Relaxed structures from a DFT study of these cases:
- HfCl4 adsorbed on a full inhibitor layer of dichlorodimethylsilane (bound by SiMe2Cl2 + H* → SiC2H6Cl* + HCl; 2.6 per nm²) on amorphous Si3N4 with 4.3 NH2 and 4.3 NH per nm²
- the reaction N-H* + HfCl4 → N-HfCl3* + HCl at a full inhibitor layer of dichlorodimethylsilane (bound by SiMe2Cl2 + H* → SiC2H6Cl* + HCl; 2.6 per nm²) on amorphous Si3N4 with 4.3 NH2 and 4.3 NH per nm²
- the reaction N-[C2H6ClSi]* + HfCl4 → N-HfCl3* + [C2H6ClSi]Cl at a full inhibitor layer of dichlorodimethylsilane (bound by SiMe2Cl2 + H* → SiC2H6Cl* + HCl; 2.6 per nm²) on amorphous Si3N4 with 4.3 NH2 and 4.3 NH per nm²
- HfCl4 adsorbed on a full inhibitor layer of dichlorodimethylsilane (bound by SiMe2Cl2 + H* → SiC2H6Cl* + HCl; 2.6 per nm²), less one molecule per cell, on amorphous Si3N4 with 4.3 NH2 and 4.3 NH per nm²
- the reaction N-H* + HfCl4 → N-HfCl3* + HCl at a full inhibitor layer of dichlorodimethylsilane (bound by SiMe2Cl2 + H* → SiC2H6Cl* + HCl; 2.6 per nm²), less one molecule per cell, on amorphous Si3N4 with 4.3 NH2 and 4.3 NH per nm²
- the reaction N-[C2H6ClSi]* + HfCl4 → N-HfCl3* + [C2H6ClSi]Cl at a full inhibitor layer of dichlorodimethylsilane (bound by SiMe2Cl2 + H* → SiC2H6Cl* + HCl; 2.6 per nm²), less one molecule per cell, on amorphous Si3N4 with 4.3 NH2 and 4.3 NH per nm²

They can include metastable forms and reference structures, such as a clean host or a free molecule. Learned potentials proposed many of the starting structures, and made any amorphous part.

A slab (C6Cl7H43HfN46Si34), relaxed in r2SCAN+rVV10 with the first 39 atoms held:
137
Lattice="10.7284 0 0 0.5929 10.8538 0 0 0 27.5" pbc="T T F"
H 2.188 4.547 6
H 5.754 2.33 6.18
H 10.494 4.261 6.169
H 3.997 7.335 6.398
H 6.981 8.052 6.417
H 3.483 2.948 6.589
H 6.258 10.457 6.727
H 5.228 4.859 6.786
Si 1.007 4.577 6.898
H 1.956 8.568 7.009
H 10.335 1.802 7.178
N 3.734 6.919 7.282
Si 5.192 1.868 7.478
N 3.711 2.662 7.536
N 8.811 6.255 7.483
H 2.967 10.382 7.474
N 5.474 0.144 7.553
H 8.732 0.884 7.605
H 11.187 8.916 7.608
N 0.959 6.191 7.706
Si 7.428 7.49 7.714
N 8.138 0.096 7.828
Si 4.791 5.75 7.882
Si 2.231 7.385 7.867
N 10.335 8.554 8.019
N 1.193 3.546 8.275
Si 10.277 6.88 8.401
N 3.258 10.443 8.433
Si 10.619 2.415 8.501
N 6.178 6.616 8.522
Si 6.697 0.455 8.707
N 6.376 2.136 8.839
Si 2.889 3.427 8.774
Si 9.291 9.658 8.783
Si 8.696 4.95 8.914
N 7.897 8.588 8.904
N 9.094 3.269 8.985
N 3.942 4.813 9.137
N 2.371 7.853 9.543
Si 2.265 0.797 9.611
N 0.548 1.152 9.563
Si 3.481 9.257 9.631
Si 7.49 3.034 9.847
N 9.788 5.971 9.792
N 7.274 4.748 9.893
N 3.087 2.261 9.992
N 4.979 8.624 9.985
Si 6.629 8.928 10.027
Si 6.422 6.206 10.226
N 7.097 10.535 10.341
N 9.644 10.554 10.29
Si 3.928 5.08 10.826
N 3.415 10.558 10.802
Si 10.526 0.275 10.883
Si 1.99 7.057 11.092
N 5.01 6.272 11.244
N 6.972 7.634 11.159
N 2.308 5.335 11.272
N 7.757 2.48 11.479
Si 10.029 5.748 11.456
Si 8.432 10.329 11.482
Si 3.644 2.441 11.622
N 4.644 3.781 11.631
Si 4.751 7.944 11.622
N 0.98 9.674 11.552
N 0.405 7.04 11.739
N 10.522 4.119 11.834
N 3.054 8.009 12.111
N 4.728 1.247 12.212
N 10.45 1.345 12.272
Si 9.422 2.786 12.289
N 9.015 8.859 12.275
Si 4.349 10.701 12.258
Si 1.464 4.268 12.403
Si 10.667 8.566 12.357
Si 6.427 1.739 12.539
N 8.702 6.04 12.514
N 2.211 2.691 12.565
H 4.977 4.046 12.553
Si 7.948 7.552 12.569
N 5.189 9.271 12.661
Si 2.149 9.369 12.796
N 7.263 0.277 12.871
H 6.078 9.376 13.128
Si 1.241 1.414 13.228
H 8.613 5.381 13.283
N 2.902 10.84 13.299
H 7.756 0.12 13.742
N 0.889 8.747 13.84
N 9.004 3.234 13.897
N 1.611 5.005 13.948
N 6.216 2.717 13.952
H 6.863 3.501 14.022
H 1.409 5.994 14.018
H 4.528 6.049 14.145
N 7.286 7.897 14.128
H 9.813 3.564 14.412
H 8.541 2.56 14.493
H 7.859 8.646 14.516
H 1.245 4.503 14.747
H 4.152 7.69 14.657
N 0.788 1.903 14.807
H 3.858 0.459 14.958
C 4.646 6.764 14.963
H 6.094 10.658 15.082
H 10.72 1.462 15.248
Si 5.502 2.257 15.443
H 3.606 3.786 15.433
Si 6.404 7.139 15.395
C 4.81 0.546 15.487
H 1.536 1.995 15.483
H 9.869 6.749 15.499
Si 0.55 8.79 15.497
Cl 7.362 5.315 15.765
H 4.118 6.358 15.828
Cl 9.686 10.181 15.785
H 2.313 10.398 16.106
C 4.331 3.469 16.191
C 10.612 7.195 16.165
H 0.697 6.474 16.287
H 4.634 0.303 16.538
H 2.808 8.737 16.454
C 1.97 9.438 16.495
H 4.84 4.352 16.573
Cl 7.15 1.986 16.821
H 5.93 9.01 16.924
H 3.8 3.003 17.025
C 6.556 8.117 16.957
H 10.149 7.332 17.145
H 7.585 8.43 17.144
Cl 10.059 3.683 17.337
H 1.682 9.562 17.541
H 6.23 7.506 17.803
Hf 8.399 3.424 18.979
Cl 6.323 4.49 19.1
Cl 8.423 1.299 19.884
Cl 9.456 4.613 20.649

A slab (C6Cl7H43HfN46Si34), relaxed in r2SCAN+rVV10 with the first 39 atoms held:
137
Lattice="10.7284 0 0 0.5929 10.8538 0 0 0 27.5" pbc="T T F"
H 2.188 4.547 6
H 5.754 2.33 6.18
H 10.494 4.261 6.169
H 3.997 7.335 6.398
H 6.981 8.052 6.417
H 3.483 2.948 6.589
H 6.258 10.457 6.727
H 5.228 4.859 6.786
Si 1.007 4.577 6.898
H 1.956 8.568 7.009
H 10.335 1.802 7.178
N 3.734 6.919 7.282
Si 5.192 1.868 7.478
N 3.711 2.662 7.536
N 8.811 6.255 7.483
H 2.967 10.382 7.474
N 5.474 0.144 7.553
H 8.732 0.884 7.605
H 11.187 8.916 7.608
N 0.959 6.191 7.706
Si 7.428 7.49 7.714
N 8.138 0.096 7.828
Si 4.791 5.75 7.882
Si 2.231 7.385 7.867
N 10.335 8.554 8.019
N 1.193 3.546 8.275
Si 10.277 6.88 8.401
N 3.258 10.443 8.433
Si 10.619 2.415 8.501
N 6.178 6.616 8.522
Si 6.697 0.455 8.707
N 6.376 2.136 8.839
Si 2.889 3.427 8.774
Si 9.291 9.658 8.783
Si 8.696 4.95 8.914
N 7.897 8.588 8.904
N 9.094 3.269 8.985
N 3.942 4.813 9.137
N 2.371 7.853 9.543
Si 2.267 0.796 9.613
N 0.548 1.151 9.562
Si 3.484 9.256 9.629
Si 7.49 3.033 9.849
N 9.788 5.97 9.792
N 7.274 4.748 9.893
N 3.087 2.261 9.993
N 4.981 8.621 9.988
Si 6.632 8.924 10.031
Si 6.424 6.206 10.226
N 7.096 10.535 10.343
N 9.639 10.555 10.292
Si 3.928 5.081 10.825
N 3.424 10.556 10.802
Si 10.52 0.28 10.88
Si 1.985 7.055 11.088
N 5.011 6.274 11.244
N 6.987 7.625 11.153
N 2.305 5.336 11.268
N 7.759 2.486 11.483
Si 10.029 5.747 11.456
N 0.98 9.677 11.54
Si 8.426 10.334 11.487
Si 3.647 2.442 11.623
N 4.642 3.783 11.631
Si 4.739 7.941 11.62
N 0.402 7.043 11.738
N 10.523 4.118 11.83
N 3.047 8.005 12.11
N 4.733 1.252 12.215
N 10.448 1.346 12.272
Si 9.419 2.788 12.291
Si 10.664 8.572 12.348
N 9.009 8.864 12.286
Si 4.36 10.703 12.258
Si 1.464 4.265 12.396
N 8.709 6.04 12.522
Si 6.429 1.752 12.554
N 2.21 2.691 12.564
H 4.987 4.037 12.551
Si 7.948 7.548 12.57
N 5.192 9.266 12.653
Si 2.151 9.376 12.78
N 7.268 0.288 12.875
Si 1.243 1.411 13.222
H 6.043 9.325 13.191
H 8.617 5.372 13.284
N 2.906 10.84 13.293
H 7.75 0.123 13.75
N 0.889 8.76 13.827
N 9.016 3.251 13.902
N 1.61 5.002 13.941
N 6.218 2.737 13.956
H 6.881 3.506 14.032
H 1.396 5.988 14.015
H 4.635 5.873 14.118
N 7.28 7.874 14.135
H 9.84 3.568 14.402
H 8.542 2.594 14.511
H 4.151 7.517 14.512
H 7.847 8.626 14.527
H 1.271 4.49 14.745
N 0.788 1.881 14.81
H 3.897 0.46 14.949
C 4.675 6.638 14.895
H 6.132 10.653 15.063
H 10.722 1.416 15.231
H 3.602 3.74 15.449
H 9.846 6.76 15.404
Si 6.388 7.114 15.397
C 4.85 0.538 15.475
H 1.544 1.926 15.482
Si 5.56 2.245 15.477
Si 0.55 8.788 15.477
H 4.117 6.255 15.752
Cl 9.701 10.178 15.812
Cl 7.389 5.364 15.955
C 10.586 7.18 16.09
H 2.385 10.309 16.081
C 4.326 3.422 16.207
H 0.671 6.456 16.189
H 4.677 0.281 16.523
H 2.791 8.629 16.451
C 1.99 9.374 16.483
H 4.805 4.307 16.619
Cl 7.156 2.089 16.832
H 5.703 9.013 16.808
C 6.398 8.179 16.912
H 3.791 2.92 17.019
H 10.101 7.31 17.061
H 7.39 8.585 17.123
Cl 10.521 3.715 17.381
H 1.711 9.524 17.527
H 6.088 7.582 17.773
Cl 2.08 6.342 18.869
Hf 10.864 5.129 19.165
Cl 9.054 6.503 19.552
Cl 0.429 3.816 21.026

A slab (C6Cl7H43HfN46Si34), relaxed in r2SCAN+rVV10 with the first 39 atoms held:
137
Lattice="10.7284 0 0 0.5929 10.8538 0 0 0 27.5" pbc="T T F"
H 2.188 4.547 6
H 5.754 2.33 6.18
H 10.494 4.261 6.169
H 3.997 7.335 6.398
H 6.981 8.052 6.417
H 3.483 2.948 6.589
H 6.258 10.457 6.727
H 5.228 4.859 6.786
Si 1.007 4.577 6.898
H 1.956 8.568 7.009
H 10.335 1.802 7.178
N 3.734 6.919 7.282
Si 5.192 1.868 7.478
N 3.711 2.662 7.536
N 8.811 6.255 7.483
H 2.967 10.382 7.474
N 5.474 0.144 7.553
H 8.732 0.884 7.605
H 11.187 8.916 7.608
N 0.959 6.191 7.706
Si 7.428 7.49 7.714
N 8.138 0.096 7.828
Si 4.791 5.75 7.882
Si 2.231 7.385 7.867
N 10.335 8.554 8.019
N 1.193 3.546 8.275
Si 10.277 6.88 8.401
N 3.258 10.443 8.433
Si 10.619 2.415 8.501
N 6.178 6.616 8.522
Si 6.697 0.455 8.707
N 6.376 2.136 8.839
Si 2.889 3.427 8.774
Si 9.291 9.658 8.783
Si 8.696 4.95 8.914
N 7.897 8.588 8.904
N 9.094 3.269 8.985
N 3.942 4.813 9.137
N 2.371 7.853 9.543
Si 2.266 0.797 9.611
N 0.548 1.151 9.561
Si 3.482 9.257 9.63
Si 7.49 3.033 9.847
N 9.788 5.971 9.793
N 7.275 4.748 9.895
N 3.088 2.261 9.993
N 4.98 8.622 9.99
Si 6.63 8.925 10.028
Si 6.422 6.206 10.227
N 7.097 10.534 10.341
N 9.643 10.553 10.289
Si 3.927 5.081 10.827
N 3.42 10.558 10.8
Si 10.525 0.277 10.882
Si 1.988 7.059 11.092
N 5.011 6.274 11.247
N 6.98 7.63 11.157
N 2.307 5.338 11.274
N 7.759 2.477 11.478
Si 10.031 5.747 11.456
N 0.981 9.674 11.543
Si 8.432 10.327 11.48
Si 3.645 2.443 11.622
N 4.646 3.782 11.629
Si 4.742 7.944 11.625
N 0.403 7.042 11.74
N 10.52 4.118 11.832
N 3.05 8.009 12.116
N 4.729 1.25 12.216
N 10.451 1.344 12.272
Si 9.422 2.784 12.29
N 9.013 8.858 12.278
Si 4.351 10.702 12.258
Si 1.461 4.27 12.405
Si 10.667 8.569 12.356
Si 6.431 1.736 12.537
H 4.994 4.041 12.546
N 8.704 6.038 12.517
N 2.212 2.696 12.566
Si 7.949 7.548 12.568
N 5.189 9.269 12.665
Si 2.146 9.377 12.792
N 7.263 0.273 12.868
H 6.08 9.38 13.126
Si 1.243 1.419 13.232
H 8.62 5.374 13.282
N 2.904 10.844 13.295
H 7.755 0.117 13.739
N 0.885 8.764 13.836
N 8.998 3.231 13.899
N 1.594 5.019 13.944
N 6.226 2.707 13.952
H 6.909 3.457 14.046
H 1.413 6.013 14
N 7.299 7.887 14.142
H 4.577 5.989 14.204
H 9.801 3.572 14.418
H 8.562 2.536 14.494
H 7.904 8.614 14.527
H 4.163 7.647 14.62
H 1.21 4.539 14.748
N 0.786 1.914 14.801
H 3.924 0.337 14.941
C 4.666 6.747 14.984
H 6.2 10.643 15.109
H 3.437 3.602 15.159
H 10.71 1.502 15.253
Si 5.436 2.246 15.406
Si 6.398 7.194 15.425
C 4.861 0.494 15.48
H 1.521 2.057 15.48
H 9.9 6.763 15.477
Si 0.543 8.819 15.493
Cl 7.421 5.344 15.826
Cl 9.653 10.194 15.763
H 4.132 6.385 15.864
C 4.134 3.408 15.982
H 2.27 10.465 16.108
C 10.632 7.217 16.15
H 4.55 4.358 16.304
H 0.729 6.507 16.264
H 2.807 8.811 16.425
H 4.676 0.273 16.534
C 1.953 9.492 16.484
H 3.593 2.988 16.833
Cl 6.975 2.153 16.924
H 5.942 9.076 16.913
C 6.554 8.176 16.973
H 10.168 7.328 17.131
Cl 9.937 3.738 17.205
H 7.586 8.473 17.167
H 1.675 9.591 17.535
H 6.206 7.583 17.821
Hf 7.953 4.328 18.424
Cl 5.652 4.867 18.702
Cl 8.769 6.322 19.291
Cl 8.203 2.859 20.182

A slab (C6Cl3H43N46Si34), relaxed in r2SCAN+rVV10 with the first 39 atoms held:
132
Lattice="10.7284 0 0 0.5929 10.8538 0 0 0 25" pbc="T T F"
H 2.188 4.547 6
H 5.754 2.33 6.18
H 10.494 4.261 6.169
H 3.997 7.335 6.398
H 6.981 8.052 6.418
H 3.483 2.948 6.589
H 6.258 10.457 6.727
H 5.228 4.859 6.786
Si 1.007 4.577 6.898
H 1.956 8.568 7.009
H 10.335 1.802 7.179
N 3.734 6.919 7.282
Si 5.192 1.868 7.478
N 3.711 2.662 7.536
N 8.811 6.255 7.483
H 2.967 10.382 7.474
N 5.474 0.144 7.553
H 8.732 0.884 7.606
H 11.187 8.916 7.608
N 0.959 6.191 7.706
Si 7.428 7.49 7.714
N 8.138 0.096 7.828
Si 4.791 5.75 7.882
Si 2.231 7.385 7.867
N 10.335 8.554 8.019
N 1.193 3.546 8.275
Si 10.277 6.88 8.401
N 3.258 10.443 8.433
Si 10.619 2.415 8.501
N 6.178 6.616 8.522
Si 6.697 0.455 8.707
N 6.376 2.136 8.839
Si 2.889 3.427 8.774
Si 9.291 9.658 8.783
Si 8.696 4.95 8.914
N 7.897 8.588 8.904
N 9.094 3.269 8.985
N 3.942 4.813 9.137
N 2.371 7.853 9.543
Si 2.265 0.796 9.612
N 0.547 1.151 9.564
Si 3.482 9.257 9.631
Si 7.49 3.033 9.848
N 9.788 5.97 9.792
N 7.274 4.748 9.893
N 3.086 2.262 9.994
N 4.98 8.623 9.987
Si 6.63 8.926 10.029
Si 6.423 6.206 10.226
N 7.097 10.535 10.341
N 9.642 10.553 10.291
Si 3.928 5.081 10.826
N 3.417 10.557 10.803
Si 10.523 0.277 10.884
Si 1.987 7.056 11.089
N 5.01 6.273 11.244
N 6.979 7.629 11.156
N 2.306 5.336 11.267
N 7.76 2.482 11.48
Si 10.029 5.746 11.455
Si 8.429 10.329 11.484
Si 3.646 2.441 11.624
N 4.641 3.783 11.633
Si 4.744 7.943 11.622
N 0.978 9.675 11.551
N 0.403 7.041 11.737
N 10.522 4.117 11.827
N 3.05 8.006 12.112
N 4.73 1.249 12.214
N 10.448 1.346 12.275
Si 9.419 2.787 12.288
N 9.011 8.859 12.281
Si 4.352 10.702 12.258
Si 1.463 4.267 12.394
Si 10.664 8.566 12.354
Si 6.428 1.744 12.547
N 8.707 6.038 12.516
N 2.209 2.692 12.566
H 4.987 4.039 12.552
Si 7.948 7.547 12.569
N 5.188 9.269 12.659
Si 2.149 9.371 12.791
N 7.264 0.28 12.871
Si 1.24 1.415 13.227
H 6.057 9.353 13.164
H 8.613 5.369 13.277
N 2.901 10.84 13.299
H 7.757 0.128 13.742
N 0.888 8.746 13.836
N 9.014 3.25 13.898
N 1.608 5.009 13.936
N 6.224 2.724 13.951
H 6.882 3.498 14.024
H 1.405 5.997 14.009
N 7.284 7.881 14.131
H 4.561 5.976 14.157
H 9.839 3.56 14.4
H 8.536 2.593 14.503
H 7.845 8.64 14.515
H 4.161 7.633 14.591
H 1.268 4.501 14.741
N 0.791 1.899 14.818
H 3.929 0.421 14.934
C 4.654 6.725 14.946
H 6.172 10.638 15.088
H 10.739 1.417 15.249
H 3.566 3.67 15.395
Si 6.4 7.127 15.402
C 4.871 0.519 15.476
H 1.561 1.933 15.475
Si 5.561 2.235 15.47
H 9.862 6.75 15.478
Si 0.549 8.783 15.489
H 4.104 6.35 15.811
Cl 9.692 10.175 15.801
Cl 7.356 5.339 15.892
C 10.608 7.184 16.149
H 2.327 10.373 16.099
C 4.301 3.406 16.162
H 0.692 6.46 16.259
H 2.814 8.71 16.432
H 4.677 0.275 16.524
H 4.763 4.324 16.522
C 1.979 9.414 16.485
Cl 7.144 2.114 16.841
C 6.502 8.162 16.936
H 5.864 9.044 16.868
H 3.785 2.937 17.004
H 10.142 7.313 17.128
H 7.524 8.498 17.127
H 1.7 9.533 17.534
H 6.176 7.57 17.793

A slab (C6Cl3H43N46Si34), relaxed in r2SCAN+rVV10 with the first 39 atoms held:
132
Lattice="10.7284 0 0 0.5929 10.8538 0 0 0 25" pbc="T T F"
H 2.188 4.547 6
H 5.754 2.33 6.18
H 10.494 4.261 6.169
H 3.997 7.335 6.398
H 6.981 8.052 6.418
H 3.483 2.948 6.589
H 6.258 10.457 6.727
H 5.228 4.859 6.786
Si 1.007 4.577 6.898
H 1.956 8.568 7.009
H 10.335 1.802 7.179
N 3.734 6.919 7.282
Si 5.192 1.868 7.478
N 3.711 2.662 7.536
N 8.811 6.255 7.483
H 2.967 10.382 7.474
N 5.474 0.144 7.553
H 8.732 0.884 7.606
H 11.187 8.916 7.608
N 0.959 6.191 7.706
Si 7.428 7.49 7.714
N 8.138 0.096 7.828
Si 4.791 5.75 7.882
Si 2.231 7.385 7.867
N 10.335 8.554 8.019
N 1.193 3.546 8.275
Si 10.277 6.88 8.401
N 3.258 10.443 8.433
Si 10.619 2.415 8.501
N 6.178 6.616 8.522
Si 6.697 0.455 8.707
N 6.376 2.136 8.839
Si 2.889 3.427 8.774
Si 9.291 9.658 8.783
Si 8.696 4.95 8.914
N 7.897 8.588 8.904
N 9.094 3.269 8.985
N 3.942 4.813 9.137
N 2.371 7.853 9.543
Si 2.266 0.796 9.612
N 0.547 1.15 9.563
Si 3.483 9.257 9.631
Si 7.49 3.033 9.848
N 9.788 5.971 9.792
N 7.275 4.748 9.893
N 3.088 2.261 9.993
N 4.98 8.622 9.989
Si 6.631 8.925 10.03
Si 6.423 6.206 10.225
N 7.097 10.534 10.343
N 9.641 10.553 10.292
Si 3.928 5.081 10.826
N 3.42 10.557 10.803
Si 10.522 0.278 10.883
Si 1.986 7.056 11.088
N 5.011 6.274 11.244
N 6.985 7.626 11.152
N 2.305 5.336 11.266
N 7.759 2.483 11.481
Si 10.029 5.746 11.454
Si 8.429 10.331 11.486
Si 3.646 2.44 11.622
N 4.642 3.782 11.632
Si 4.739 7.942 11.621
N 0.977 9.676 11.551
N 0.402 7.041 11.739
N 10.523 4.117 11.826
N 3.048 8.005 12.111
N 4.731 1.25 12.214
N 10.448 1.346 12.275
Si 9.419 2.788 12.289
N 9.011 8.861 12.285
Si 4.355 10.702 12.26
Si 1.464 4.265 12.394
Si 10.664 8.567 12.356
Si 6.429 1.748 12.55
N 8.706 6.037 12.517
N 2.209 2.689 12.565
H 4.986 4.035 12.553
Si 7.949 7.546 12.567
N 5.188 9.266 12.658
Si 2.148 9.372 12.789
N 7.265 0.283 12.874
Si 1.242 1.413 13.227
H 6.055 9.343 13.169
H 8.619 5.374 13.284
N 2.902 10.84 13.299
H 7.756 0.128 13.746
N 0.889 8.746 13.836
N 9.018 3.251 13.899
N 1.611 4.998 13.94
N 6.223 2.733 13.951
H 6.881 3.508 14.02
H 1.383 5.98 14.024
H 4.642 5.879 14.084
N 7.281 7.874 14.13
H 9.842 3.566 14.399
H 8.54 2.597 14.507
H 4.144 7.51 14.511
H 7.847 8.623 14.524
H 1.281 4.472 14.738
N 0.788 1.889 14.82
C 4.676 6.629 14.877
H 3.917 0.458 14.959
H 6.149 10.643 15.054
H 10.72 1.418 15.232
Si 6.386 7.108 15.384
C 4.875 0.529 15.477
H 1.549 1.895 15.488
Si 5.586 2.236 15.477
H 3.617 3.708 15.471
H 9.881 6.733 15.508
Si 0.57 8.767 15.493
H 4.122 6.223 15.724
Cl 9.713 10.148 15.827
Cl 7.389 5.358 15.931
H 2.404 10.316 16.052
C 4.357 3.408 16.219
H 0.732 6.44 16.247
C 10.645 7.164 16.158
H 2.829 8.646 16.432
H 4.711 0.268 16.525
C 2.022 9.383 16.469
H 4.839 4.303 16.606
Cl 7.197 2.085 16.817
H 5.67 8.985 16.805
C 6.389 8.171 16.9
H 3.845 2.916 17.05
H 10.205 7.294 17.149
H 7.373 8.606 17.091
H 1.755 9.542 17.515
H 6.111 7.57 17.768

A slab (C6Cl3H43N46Si34), relaxed in r2SCAN+rVV10 with the first 39 atoms held:
132
Lattice="10.7284 0 0 0.5929 10.8538 0 0 0 25" pbc="T T F"
H 2.188 4.547 6
H 5.754 2.33 6.18
H 10.494 4.261 6.169
H 3.997 7.335 6.398
H 6.981 8.052 6.418
H 3.483 2.948 6.589
H 6.258 10.457 6.727
H 5.228 4.859 6.786
Si 1.007 4.577 6.898
H 1.956 8.568 7.009
H 10.335 1.802 7.179
N 3.734 6.919 7.282
Si 5.192 1.868 7.478
N 3.711 2.662 7.536
N 8.811 6.255 7.483
H 2.967 10.382 7.474
N 5.474 0.144 7.553
H 8.732 0.884 7.606
H 11.187 8.916 7.608
N 0.959 6.191 7.706
Si 7.428 7.49 7.714
N 8.138 0.096 7.828
Si 4.791 5.75 7.882
Si 2.231 7.385 7.867
N 10.335 8.554 8.019
N 1.193 3.546 8.275
Si 10.277 6.88 8.401
N 3.258 10.443 8.433
Si 10.619 2.415 8.501
N 6.178 6.616 8.522
Si 6.697 0.455 8.707
N 6.376 2.136 8.839
Si 2.889 3.427 8.774
Si 9.291 9.658 8.783
Si 8.696 4.95 8.914
N 7.897 8.588 8.904
N 9.094 3.269 8.985
N 3.942 4.813 9.137
N 2.371 7.853 9.543
Si 2.265 0.796 9.613
N 0.546 1.15 9.564
Si 3.483 9.257 9.63
Si 7.49 3.034 9.848
N 9.788 5.97 9.792
N 7.274 4.748 9.892
N 3.087 2.261 9.994
N 4.981 8.623 9.987
Si 6.632 8.926 10.031
Si 6.424 6.206 10.225
N 7.097 10.535 10.343
N 9.641 10.549 10.294
Si 3.928 5.082 10.825
N 3.421 10.557 10.803
Si 10.521 0.277 10.885
Si 1.984 7.056 11.088
N 5.011 6.274 11.242
N 6.986 7.626 11.151
N 2.305 5.336 11.266
N 7.76 2.485 11.481
Si 10.029 5.746 11.454
Si 8.428 10.33 11.489
Si 3.646 2.441 11.623
N 4.641 3.783 11.63
Si 4.739 7.942 11.617
N 0.977 9.676 11.554
N 0.401 7.042 11.739
N 10.524 4.117 11.825
N 3.048 8.006 12.109
N 4.733 1.252 12.215
N 10.449 1.346 12.276
Si 9.42 2.789 12.288
N 9.008 8.861 12.294
Si 4.358 10.703 12.259
Si 1.464 4.265 12.393
Si 10.663 8.567 12.359
Si 6.431 1.75 12.55
H 4.992 4.035 12.548
N 8.707 6.036 12.517
N 2.209 2.69 12.566
Si 7.946 7.544 12.568
N 5.192 9.267 12.65
Si 2.15 9.371 12.791
N 7.271 0.289 12.875
Si 1.242 1.412 13.227
H 6.03 9.315 13.209
H 8.619 5.371 13.282
N 2.905 10.84 13.299
H 7.745 0.118 13.753
N 0.892 8.745 13.838
N 6.224 2.741 13.95
N 9.019 3.255 13.899
N 1.61 4.996 13.939
H 6.887 3.51 14.02
H 4.682 5.777 14.036
H 1.383 5.978 14.025
N 7.267 7.86 14.131
H 9.843 3.575 14.395
H 4.134 7.405 14.398
H 8.548 2.599 14.509
H 7.842 8.592 14.544
H 1.289 4.47 14.74
N 0.789 1.884 14.821
C 4.675 6.549 14.807
H 3.934 0.451 14.953
H 6.173 10.648 15.053
H 10.722 1.412 15.235
Si 6.353 7.08 15.364
C 4.891 0.53 15.472
H 1.551 1.893 15.488
Si 5.594 2.238 15.477
H 3.621 3.702 15.478
H 9.911 6.698 15.468
Si 0.577 8.746 15.496
H 4.098 6.157 15.645
Cl 9.72 10.125 15.848
Cl 7.388 5.37 15.969
C 10.65 7.137 16.143
H 2.406 10.294 16.076
C 4.359 3.399 16.228
H 0.74 6.42 16.256
H 2.849 8.617 16.401
H 4.727 0.268 16.521
C 2.036 9.347 16.471
H 4.834 4.293 16.627
H 5.555 8.979 16.696
Cl 7.209 2.085 16.811
C 6.259 8.163 16.861
H 3.844 2.895 17.05
H 10.177 7.26 17.119
H 7.228 8.595 17.12
H 1.785 9.473 17.525
H 5.907 7.578 17.713
